Relaxed structures from a DFT study of an O vacancy near the interface of amorphous Al2O3 on amorphous InGa3Zn2O8

They can include metastable forms and reference structures, such as a clean host or a free molecule. Learned potentials proposed many of the starting structures, and made any amorphous part.

A reaction's end (Al52Ga30HIn10O157Zn20, charge +1), relaxed in r2SCAN:
270
Lattice="11 0 0 0 11 0 0 0 25.3497" pbc="T T T"
Ga 8.337 3.836 0.242
O 7.904 9.382 0.231
O 0.235 9.919 0.266
In 2.632 4.067 0.482
Zn 3.574 0.734 0.685
Zn 7.603 0.36 0.759
Ga 5.767 5.934 0.928
O 3.844 5.739 0.955
Ga 9.59 9.087 0.966
Ga 3.182 7.481 1.113
O 5.855 3.154 1.221
O 8.884 5.433 1.169
In 10.896 6.158 1.218
O 1.371 7.747 1.202
O 9.062 2.792 1.613
O 2.96 2.373 1.658
Zn 0.017 2.868 1.668
O 3.259 10.105 1.695
O 0.388 0.949 1.786
Zn 1.376 10.034 1.91
O 8.976 10.581 2.146
O 6.25 0.3 2.187
O 0.844 4.497 2.3
O 9.83 7.777 2.34
Ga 6.046 2.063 2.599
O 5.982 5.704 2.814
Zn 8.249 6.392 2.798
O 3.963 7.873 2.771
O 7.256 8.044 3.115
Ga 10.242 0.42 3.201
Zn 8.725 3.639 3.273
Ga 3.824 9.865 3.434
Ga 2.831 2.054 3.451
In 7.288 10.052 3.511
Ga 5.62 7.435 3.552
O 0.339 9.866 3.614
O 4.649 2.549 3.845
Zn 4.813 4.58 3.795
O 7.281 2.429 3.93
O 0.968 6.743 3.894
Ga 10.715 8.085 3.948
O 2.837 0.358 4.073
Ga 1.28 4.833 4.074
O 9.996 1.916 4.295
O 8.711 5.216 4.299
Zn 2.798 7.143 4.404
O 5.394 9.662 4.382
O 1.749 2.959 4.577
O 3.136 5.21 4.604
O 8.69 10.718 4.926
O 2.914 8.949 5.043
Zn 1.573 10.391 5.126
Ga 8.297 1.547 5.236
O 5.054 7.238 5.285
Ga 5.49 2.466 5.544
O 5.916 4.278 5.561
O 10.012 8.009 5.619
O 0.524 4.718 5.818
Zn 10.69 2.936 5.89
O 6.627 1.127 6.087
Ga 4.533 8.885 6.054
In 7.819 4.992 6.213
Zn 4.795 5.757 6.417
O 8.734 2.884 6.52
In 2.424 3.85 6.533
Zn 10.748 6.354 6.579
O 4.061 2.461 6.73
In 9.126 9.585 6.693
O 0.522 10.319 6.682
O 4.518 10.485 7.027
O 7.082 9.173 7.197
O 0.949 2.454 7.444
O 1.342 7.091 7.441
Ga 6.311 10.822 7.411
O 9.197 5.751 7.485
O 3.586 5.096 7.746
O 6.3 5.996 7.655
Zn 1.497 0.574 7.802
Ga 0.847 8.771 7.766
O 4.181 8.094 7.857
O 8.841 0.265 8.076
Ga 4.451 1.948 8.446
In 8.046 2.234 8.506
O 10.111 8.876 8.486
O 6.135 1.201 8.696
Zn 2.876 6.715 8.694
Ga 3.852 9.832 8.742
In 6.177 7.833 8.771
O 3.158 0.786 8.936
O 1.995 9.625 8.872
Ga 5.486 4.844 8.991
O 7.153 4.015 9.137
Ga 0.378 2.754 9.219
Zn 8.796 5.149 9.257
O 9.661 3.24 9.528
O 5.521 9.739 9.622
O 0.246 0.894 9.72
O 4.518 3.321 9.664
O 1.633 3.972 9.807
Ga 9.598 10.928 9.773
Ga 9.506 7.922 9.932
O 4.869 6.314 9.97
O 7.784 7.324 9.973
Zn 1.903 0.092 10.401
O 10.075 6.247 10.377
Zn 6.317 0.26 10.572
O 8.221 1.008 10.56
O 2.105 6.967 10.595
Ga 3.095 3.364 10.819
O 9.81 9.488 10.997
In 0.775 5.426 11.16
O 3.019 9.82 11.286
O 2.461 1.783 11.542
In 9.149 2.589 11.66
Zn 7.871 6.308 11.733
Ga 4.463 6.371 11.772
Ga 2.215 8.312 11.886
O 5.326 1.042 12.05
O 0.009 3.531 11.981
O 3.532 4.693 12.041
O 8.245 4.463 12.154
O 6.107 6.889 12.418
Zn 3.692 0.176 12.515
O 10.304 1.09 12.832
Ga 1.083 1.576 12.814
Ga 9.873 9.113 12.849
O 3.511 7.484 12.963
O 8.53 7.835 12.961
O 0.659 8.345 12.998
O 0.639 5.654 13.28
Ga 6.192 1.877 13.4
O 1.98 0.072 13.484
Ga 6.769 8.239 13.533
O 8.038 2.12 13.624
O 5.996 3.689 13.655
Al 0.078 4.062 13.697
Zn 4.112 4.135 13.764
Al 7.838 4.089 13.833
O 6.587 10.035 13.761
O 1.305 2.858 14.082
Al 0.728 7.067 14.274
O 9.733 10.025 14.44
Ga 9.461 0.942 14.587
O 9.567 4.031 14.602
O 7.522 5.601 14.796
Al 3.767 7.5 14.801
O 4.229 5.707 15.008
O 5.532 1.363 15.106
O 5.79 7.616 15.081
O 3.393 9.303 15.072
Al 2.027 10.475 15.12
O 2.12 6.796 15.265
O 10.366 7.282 15.336
Al 6.501 10.847 15.295
O 3.321 3.429 15.502
Al 5.9 5.788 15.616
Al 8.807 6.49 15.726
Al 1.488 2.508 15.849
O 8.09 0.368 15.908
O 10.57 1.894 15.9
Al 2.583 5.132 15.883
O 2.331 0.949 16.032
Al 9.981 8.996 15.951
O 0.718 9.653 16.033
O 0.889 4.279 16.126
O 8.296 8.212 16.076
Al 4.825 2.696 16.159
Al 9.889 3.569 16.395
O 5.862 4.122 16.471
O 5.778 9.817 16.505
Al 6.62 8.216 16.716
Al 4.11 9.372 16.705
O 8.167 2.869 16.945
O 9.054 5.182 16.937
O 4.13 7.665 17.016
O 6.739 6.374 17.174
Al 7.384 4.416 17.35
Al 8.063 1.211 17.469
O 2.725 5.314 17.628
O 4.393 1.943 17.656
O 2.977 10.194 17.656
O 1.635 2.519 17.806
Al 1.217 9.617 17.762
Al 2.768 1.018 17.916
O 10.264 9.103 18.095
O 10.39 3.448 18.221
Al 1.27 4.336 18.228
Al 2.97 6.989 18.153
O 1.496 7.956 18.234
O 6.628 0.631 18.334
O 6.938 8.554 18.44
O 9.438 0.789 18.504
O 0.989 0.187 18.595
Al 0.011 1.787 18.558
O 0.215 5.727 18.584
Al 7.343 6.848 18.909
Al 10.846 7.429 18.943
Al 9.563 5.048 18.951
O 7.588 4.774 19.077
O 9.084 6.86 19.089
Al 5.218 1.57 19.206
Al 6.472 10.082 19.339
Al 9.517 10.209 19.353
O 3.498 0.935 19.674
O 4.858 9.347 19.717
O 3.558 6.812 19.793
O 1.972 4.226 20.037
O 6.018 2.932 20.137
O 6.071 6.466 20.101
O 0.551 1.863 20.273
O 8.011 10.011 20.257
Al 1.078 0.118 20.479
Al 6.258 4.714 20.49
O 5.801 0.479 20.633
O 2.23 9.729 20.621
O 9.874 4.681 20.676
O 0.28 7.487 20.668
Al 4.984 7.818 20.667
Al 3.902 10.495 20.694
Al 3.008 5.477 20.788
O 10.526 10.292 20.763
Al 1.395 3.022 21.223
O 4.457 4.65 21.441
Al 6.639 1.839 21.48
Al 0.131 5.81 21.52
Al 1.805 8.127 21.537
O 6.258 8.505 21.809
O 1.884 6.221 21.924
O 3.663 8.125 21.934
Al 7.638 9.526 21.929
O 8.321 2.325 21.977
O 7.284 4.875 22.004
Al 8.979 4.178 22.146
O 2.775 2.39 22.231
O 1.095 0.355 22.284
O 0.509 3.957 22.397
O 4.023 10.863 22.541
Al 4.203 3.343 22.618
Al 10.691 10.16 22.576
O 9.166 9.051 22.705
O 9.877 6.033 22.757
O 7.171 0.059 22.899
O 5.701 2.455 22.854
O 0.87 8.797 23.039
Al 2.564 0.777 23.054
Al 6.747 5.718 23.443
Al 8.504 1.325 23.459
Al 9.347 7.478 23.517
Al 4.267 8.075 23.536
O 5.055 6.397 23.583
Al 5.477 10.825 23.617
O 10.013 0.46 23.848
O 9.326 3.791 23.945
H 4.441 5.697 23.88
O 7.649 7.127 23.973
Al 0.103 3.95 24.078
O 5.469 9.138 24.327
O 4.107 3.66 24.357
O 2.133 0.543 24.71
O 2.932 8.102 24.683
Al 5.764 2.705 24.81
O 6.702 4.554 24.784
Al 1.063 8.424 24.797
O 5.127 0.955 24.91
O 7.605 1.913 24.876
O 0.995 5.159 25.007
O 10.302 7.698 24.994
O 0.508 2.57 25.08
Al 6.749 8.157 25.141
Al 0.404 0.764 25.183

A reaction's end (Al52Ga30HIn10O157Zn20, charge +1), relaxed in HSE06:
270
Lattice="11 0 0 0 11 0 0 0 25.3497" pbc="T T T"
O 7.915 9.407 0.149
Ga 8.399 3.89 0.227
O 0.254 9.917 0.254
In 2.495 3.89 0.399
Zn 7.557 0.307 0.715
Zn 3.584 0.682 0.664
H 6.034 7.296 0.798
Ga 5.489 4.994 0.944
Ga 9.583 9.082 0.917
O 3.718 5.52 1.008
Ga 3.194 7.314 1.039
O 5.755 3.098 1.198
O 8.945 5.448 1.157
In 10.93 6.171 1.219
O 1.398 7.731 1.198
O 8.998 2.814 1.604
O 0.336 0.955 1.746
O 2.962 2.312 1.671
Zn 10.946 2.857 1.679
O 3.248 10.12 1.734
Zn 1.377 9.922 1.893
O 8.959 10.536 2.141
O 6.265 0.313 2.188
O 0.778 4.474 2.307
O 9.836 7.795 2.316
Ga 6.028 2.042 2.647
O 5.931 5.532 2.694
O 3.96 7.789 2.666
Zn 8.289 6.394 2.762
O 7.229 7.978 3.095
Ga 10.231 0.394 3.168
Zn 8.708 3.626 3.298
Ga 5.599 7.293 3.36
Ga 3.834 9.889 3.438
Ga 2.818 2.033 3.461
In 7.285 9.985 3.481
O 0.339 9.862 3.603
O 7.271 2.429 3.932
O 4.644 2.539 3.86
Zn 4.794 4.584 3.928
O 0.94 6.732 3.859
Ga 10.701 8.085 3.938
O 2.853 0.361 4.12
Ga 1.253 4.819 4.062
O 9.97 1.876 4.281
O 8.643 5.215 4.294
Zn 2.792 7.13 4.292
O 5.405 9.689 4.353
O 1.743 2.96 4.571
O 3.091 5.21 4.615
O 8.638 10.682 4.931
O 2.951 8.915 4.965
O 5.086 7.181 5.144
Zn 1.591 10.337 5.118
Ga 8.271 1.512 5.231
Ga 5.45 2.444 5.58
O 5.887 4.252 5.61
O 10.004 8.021 5.606
O 0.495 4.708 5.794
Zn 10.654 2.933 5.897
Ga 4.591 8.836 5.962
O 6.603 1.12 6.089
In 7.789 4.971 6.217
O 8.713 2.845 6.516
In 2.398 3.864 6.52
Zn 4.771 5.846 6.451
Zn 10.728 6.351 6.577
O 4.016 2.45 6.736
In 9.102 9.566 6.703
O 0.575 10.298 6.698
O 4.516 10.432 6.961
O 7.074 9.165 7.195
O 1.317 7.078 7.447
Ga 6.283 10.804 7.401
O 0.931 2.486 7.452
O 9.181 5.707 7.463
O 3.56 5.093 7.727
O 6.293 5.988 7.658
Zn 1.467 0.609 7.781
O 4.215 8.035 7.76
Ga 0.845 8.759 7.79
O 8.84 0.247 8.096
Ga 4.42 1.932 8.447
In 8.04 2.213 8.523
O 10.1 8.834 8.463
Ga 3.848 9.781 8.644
O 6.11 1.188 8.682
Zn 2.835 6.69 8.706
In 6.17 7.82 8.768
O 3.139 0.731 8.868
O 2.034 9.513 8.918
Ga 5.477 4.831 8.993
O 7.139 3.996 9.101
Ga 0.373 2.747 9.237
Zn 8.797 5.13 9.247
O 9.656 3.222 9.549
O 4.48 3.312 9.646
O 5.493 9.728 9.567
O 0.261 0.872 9.691
Ga 9.591 10.952 9.803
O 1.602 3.964 9.86
Ga 9.488 7.92 9.928
O 4.865 6.304 9.969
O 7.77 7.321 9.966
Zn 1.94 0.05 10.369
O 10.056 6.246 10.378
Zn 6.288 0.26 10.559
O 8.215 1.032 10.565
O 2.094 6.913 10.631
Ga 3.079 3.36 10.838
O 9.79 9.485 10.988
In 0.719 5.408 11.211
O 3.003 9.796 11.334
O 2.447 1.754 11.508
In 9.161 2.61 11.698
Zn 7.849 6.318 11.75
Ga 4.453 6.365 11.775
Ga 2.207 8.281 11.896
O 3.584 4.665 12.048
O 5.334 1.022 12.073
O 10.986 3.555 12.072
O 8.197 4.459 12.155
O 6.088 6.916 12.42
Zn 3.696 0.144 12.537
O 10.308 1.07 12.817
Ga 1.086 1.543 12.801
Ga 9.868 9.109 12.849
O 3.502 7.465 12.979
O 8.511 7.853 12.963
O 0.64 8.33 12.992
O 0.672 5.652 13.308
Ga 6.207 1.857 13.421
O 1.989 0.063 13.509
O 8.05 2.107 13.624
Ga 6.756 8.246 13.551
O 6.01 3.664 13.705
Al 0.152 4.068 13.837
Zn 4.136 4.138 13.784
Al 7.839 4.094 13.845
O 6.579 10.037 13.797
O 1.375 2.804 14.048
Al 0.731 7.073 14.284
O 9.732 10.029 14.438
Ga 9.465 0.948 14.58
O 9.549 4.034 14.607
O 7.519 5.608 14.814
Al 3.765 7.502 14.819
O 4.228 5.712 15.027
O 5.542 1.362 15.129
O 5.797 7.618 15.104
O 3.409 9.306 15.089
Al 2.044 10.478 15.142
O 2.12 6.817 15.28
O 10.359 7.29 15.333
Al 6.505 10.847 15.329
O 3.33 3.439 15.52
Al 5.899 5.797 15.638
Al 8.803 6.498 15.739
Al 1.516 2.519 15.822
O 8.097 0.384 15.916
O 10.577 1.914 15.883
O 0.86 4.3 15.906
Al 2.563 5.14 15.868
Al 9.989 9.001 15.937
O 2.336 0.957 16.048
O 0.722 9.657 16.035
O 8.308 8.221 16.096
Al 4.839 2.709 16.17
Al 9.883 3.58 16.387
O 5.868 4.135 16.498
O 5.785 9.811 16.535
Al 6.636 8.219 16.74
Al 4.117 9.36 16.726
O 8.18 2.892 16.968
O 9.066 5.198 16.951
O 4.118 7.652 17.02
O 6.753 6.382 17.189
Al 7.392 4.438 17.368
Al 8.072 1.23 17.473
O 2.666 5.313 17.614
O 2.975 10.2 17.648
O 4.402 1.955 17.663
O 1.646 2.572 17.772
Al 1.218 9.627 17.762
Al 2.779 1.032 17.904
O 10.287 9.128 18.108
O 10.433 3.486 18.203
Al 2.953 6.984 18.153
O 1.495 7.968 18.243
O 6.641 0.649 18.337
Al 1.293 4.343 18.339
O 9.468 0.83 18.483
Al 0.035 1.814 18.53
O 6.939 8.55 18.467
O 1.006 0.216 18.578
O 0.234 5.739 18.634
Al 9.567 5.074 18.95
Al 7.351 6.849 18.932
Al 10.852 7.453 18.961
O 7.599 4.798 19.096
O 9.097 6.878 19.086
Al 5.229 1.584 19.208
Al 9.559 10.26 19.336
Al 6.483 10.09 19.356
O 3.494 0.953 19.667
O 4.848 9.369 19.69
O 3.569 6.811 19.781
O 2.016 4.242 20.07
O 6.079 6.472 20.122
O 0.595 1.901 20.241
O 6.022 2.952 20.151
O 8.056 10.077 20.218
Al 1.106 0.152 20.462
Al 6.255 4.732 20.538
O 5.812 0.495 20.621
O 2.231 9.74 20.616
O 9.863 4.705 20.678
O 0.279 7.516 20.685
Al 5.012 7.85 20.663
Al 3.893 10.505 20.668
Al 3.041 5.511 20.825
O 10.551 10.338 20.757
Al 1.425 3.031 21.238
Al 6.651 1.849 21.474
O 4.476 4.676 21.478
Al 0.138 5.826 21.504
Al 1.827 8.143 21.538
O 6.328 8.59 21.698
O 1.88 6.245 21.919
O 3.696 8.119 21.934
Al 7.706 9.574 21.88
O 8.324 2.357 21.975
Al 8.96 4.224 22.147
O 7.265 4.893 22.069
O 1.114 0.408 22.262
O 2.797 2.451 22.267
O 0.513 3.967 22.382
O 4.015 10.914 22.483
Al 10.728 10.189 22.564
Al 4.226 3.404 22.682
O 9.206 9.067 22.688
O 9.903 6.021 22.767
O 7.199 0.089 22.855
O 5.709 2.457 22.855
Al 2.582 0.817 23.036
O 0.905 8.837 23.035
Al 8.516 1.35 23.446
Al 6.676 5.771 23.497
Al 9.373 7.484 23.501
Al 5.476 10.781 23.512
Al 4.276 7.929 23.551
O 10.035 0.497 23.845
O 5.148 6.466 23.766
O 9.326 3.776 23.939
Al 0.09 3.985 24.047
O 7.716 7.111 24.002
O 5.441 9.152 24.216
O 4.133 3.493 24.45
O 2.142 0.572 24.689
Al 5.772 2.529 24.747
O 2.926 8.048 24.686
Al 1.085 8.423 24.783
O 5.163 0.836 24.888
O 7.585 1.901 24.863
O 6.718 4.576 24.878
O 0.977 5.164 24.997
O 10.335 7.709 24.973
Al 6.732 8.216 24.989
O 0.552 2.612 25.076
Al 0.42 0.772 25.182

A reaction's end (Al52Ga30HIn10O157Zn20, charge +1), relaxed in HSE06:
270
Lattice="11 0 0 0 11 0 0 0 25.3497" pbc="T T T"
Ga 8.344 3.855 0.229
O 7.904 9.374 0.223
O 0.233 9.914 0.258
In 2.665 4.072 0.455
Zn 7.579 0.342 0.745
Zn 3.566 0.742 0.668
O 3.85 5.748 0.913
Ga 5.767 5.948 0.912
Ga 9.589 9.083 0.955
O 8.887 5.451 1.147
Ga 3.183 7.484 1.088
O 5.849 3.128 1.203
In 10.892 6.156 1.193
O 1.373 7.722 1.167
O 2.937 2.391 1.648
O 9.063 2.818 1.595
Zn 0.022 2.877 1.619
O 3.251 10.123 1.7
O 0.373 0.952 1.762
Zn 1.37 10.076 1.897
O 8.972 10.574 2.143
O 6.26 0.303 2.2
O 0.79 4.513 2.304
O 9.838 7.784 2.326
Ga 6.05 2.066 2.596
O 3.964 7.876 2.742
O 5.965 5.719 2.79
Zn 8.248 6.399 2.784
O 7.251 8.043 3.109
Ga 10.233 0.435 3.174
Zn 8.723 3.629 3.268
Ga 2.835 2.066 3.445
Ga 3.824 9.873 3.429
Ga 5.613 7.448 3.548
In 7.29 10.041 3.5
O 0.328 9.886 3.604
O 4.65 2.561 3.831
Zn 4.809 4.6 3.798
O 7.275 2.435 3.927
O 0.948 6.764 3.905
Ga 10.704 8.107 3.939
O 2.846 0.369 4.066
Ga 1.259 4.846 4.057
O 9.974 1.897 4.299
O 8.679 5.213 4.285
Zn 2.792 7.144 4.356
O 5.395 9.626 4.359
O 3.112 5.216 4.549
O 1.746 2.967 4.564
O 8.64 10.711 4.944
O 2.921 8.946 5.015
Zn 1.575 10.38 5.108
Ga 8.271 1.539 5.234
O 5.051 7.214 5.281
Ga 5.468 2.476 5.536
O 5.904 4.284 5.564
O 9.992 8.044 5.607
O 0.495 4.718 5.787
Zn 10.661 2.942 5.895
Ga 4.524 8.86 6.04
O 6.594 1.132 6.072
In 7.808 4.977 6.186
O 8.705 2.875 6.521
In 2.393 3.85 6.498
Zn 4.784 5.753 6.462
Zn 10.73 6.37 6.551
O 4.047 2.476 6.721
In 9.1 9.59 6.7
O 0.555 10.335 6.688
O 4.51 10.462 7.005
O 7.076 9.186 7.225
O 0.94 2.477 7.446
O 9.172 5.742 7.447
Ga 6.289 10.83 7.393
O 1.278 7.125 7.465
O 3.477 5.12 7.69
O 6.287 5.96 7.697
Zn 1.498 0.602 7.802
Ga 0.83 8.809 7.788
O 4.183 8.079 7.851
O 8.853 0.28 8.075
Ga 4.447 1.967 8.431
In 8.06 2.227 8.52
O 10.091 8.917 8.503
O 6.131 1.211 8.68
Zn 2.822 6.707 8.674
Ga 3.852 9.825 8.716
In 6.163 7.832 8.78
O 3.166 0.79 8.916
O 2.011 9.615 8.894
Ga 5.567 4.843 9.078
Ga 0.395 2.753 9.23
O 7.199 3.997 9.208
Zn 8.844 5.137 9.23
O 9.68 3.231 9.528
O 4.507 3.349 9.636
O 5.504 9.743 9.612
O 0.265 0.889 9.71
O 1.628 3.972 9.846
Ga 9.615 10.931 9.767
Ga 9.486 7.94 9.939
O 4.893 6.307 9.998
O 7.772 7.337 9.978
Zn 1.938 0.1 10.401
O 10.076 6.266 10.36
Zn 6.315 0.269 10.563
O 8.239 1.016 10.555
O 2.105 6.947 10.618
Ga 3.103 3.376 10.828
O 9.801 9.494 11.008
In 0.749 5.433 11.169
O 3.003 9.813 11.325
O 2.468 1.791 11.55
In 9.154 2.593 11.669
Zn 7.863 6.312 11.749
Ga 4.468 6.371 11.793
Ga 2.217 8.295 11.902
O 10.994 3.548 11.989
O 5.347 1.031 12.071
O 3.58 4.678 12.052
O 8.247 4.461 12.173
O 6.106 6.898 12.441
Zn 3.712 0.152 12.538
O 10.326 1.111 12.848
Ga 1.108 1.575 12.84
Ga 9.877 9.104 12.857
O 3.51 7.472 12.983
O 8.525 7.843 12.969
O 0.657 8.332 13.007
O 0.632 5.651 13.284
Ga 6.212 1.863 13.423
O 2.004 0.086 13.519
O 8.054 2.11 13.627
Ga 6.771 8.239 13.555
O 6.018 3.67 13.685
Al 0.072 4.06 13.701
Zn 4.141 4.136 13.783
Al 7.848 4.083 13.849
O 6.583 10.03 13.792
O 1.307 2.872 14.094
Al 0.729 7.057 14.282
O 9.74 10.027 14.442
Ga 9.47 0.946 14.591
O 9.572 4.03 14.619
O 7.53 5.594 14.815
Al 3.765 7.49 14.826
O 4.238 5.703 15.028
O 5.543 1.357 15.124
O 5.802 7.61 15.102
O 3.398 9.295 15.084
Al 2.039 10.474 15.146
O 2.12 6.774 15.268
O 10.364 7.279 15.339
Al 6.507 10.841 15.322
O 3.332 3.426 15.511
Al 5.909 5.785 15.632
Al 8.808 6.487 15.746
O 8.098 0.371 15.915
O 10.574 1.897 15.905
Al 1.485 2.508 15.861
Al 2.592 5.12 15.897
Al 9.989 8.992 15.945
O 2.329 0.953 16.048
O 0.721 9.648 16.039
O 0.899 4.274 16.149
O 8.307 8.211 16.089
Al 4.833 2.694 16.172
Al 9.895 3.564 16.407
O 5.869 4.12 16.488
O 5.781 9.806 16.526
Al 6.633 8.21 16.727
Al 4.114 9.359 16.715
O 9.063 5.178 16.95
O 8.176 2.87 16.956
O 4.116 7.652 17.009
O 6.754 6.37 17.181
Al 7.395 4.415 17.356
Al 8.073 1.211 17.475
O 2.726 5.309 17.637
O 2.971 10.189 17.646
O 4.398 1.937 17.663
O 1.637 2.514 17.816
Al 1.214 9.612 17.767
Al 2.772 1.013 17.919
O 10.273 9.1 18.101
O 10.399 3.446 18.228
Al 1.266 4.332 18.225
Al 2.963 6.982 18.154
O 1.496 7.953 18.24
O 6.639 0.628 18.335
O 9.45 0.79 18.502
O 6.937 8.538 18.452
O 0.993 0.182 18.599
Al 0.021 1.785 18.561
O 0.219 5.724 18.592
Al 7.349 6.836 18.918
Al 10.848 7.426 18.948
Al 9.569 5.048 18.953
O 7.59 4.774 19.082
O 9.09 6.855 19.091
Al 5.225 1.559 19.207
Al 6.477 10.076 19.34
Al 9.53 10.213 19.348
O 3.506 0.923 19.671
O 4.857 9.347 19.701
O 3.567 6.807 19.787
O 1.976 4.226 20.036
O 6.022 2.924 20.137
O 6.076 6.458 20.108
O 8.023 10.013 20.244
O 0.562 1.857 20.274
Al 1.082 0.114 20.478
Al 6.258 4.706 20.492
O 5.811 0.472 20.627
O 2.229 9.723 20.619
O 9.874 4.678 20.676
O 0.283 7.48 20.669
Al 4.99 7.819 20.654
Al 3.899 10.482 20.686
Al 3.014 5.474 20.781
O 10.531 10.29 20.758
Al 1.403 3.021 21.216
O 4.457 4.639 21.435
Al 6.647 1.832 21.473
Al 0.139 5.801 21.512
Al 1.806 8.12 21.531
O 6.26 8.524 21.781
O 1.891 6.221 21.913
O 3.668 8.126 21.921
Al 7.644 9.531 21.912
O 8.324 2.325 21.971
O 7.283 4.869 22.006
Al 8.977 4.181 22.142
O 2.777 2.385 22.226
O 1.095 0.346 22.279
O 0.519 3.961 22.385
O 4.022 10.861 22.527
Al 4.212 3.329 22.606
Al 10.692 10.152 22.565
O 9.886 6.029 22.75
O 9.167 9.047 22.688
O 5.705 2.438 22.846
O 7.178 0.06 22.88
Al 2.564 0.771 23.041
O 0.868 8.792 23.032
Al 8.505 1.322 23.447
Al 6.751 5.717 23.44
Al 9.355 7.477 23.498
Al 4.273 8.087 23.52
O 5.064 6.406 23.563
Al 5.482 10.83 23.589
O 10.008 0.447 23.829
O 9.327 3.796 23.933
H 4.447 5.713 23.854
O 7.655 7.129 23.947
Al 0.104 3.939 24.06
O 4.119 3.645 24.341
O 5.481 9.143 24.3
O 2.129 0.541 24.695
O 2.942 8.121 24.671
Al 5.774 2.686 24.799
O 6.705 4.563 24.787
Al 1.063 8.426 24.788
O 5.131 0.94 24.897
O 7.608 1.902 24.863
O 0.485 2.548 25.044
O 1.003 5.12 25.013
O 10.303 7.7 24.978
Al 6.753 8.155 25.114
Al 0.396 0.754 25.152
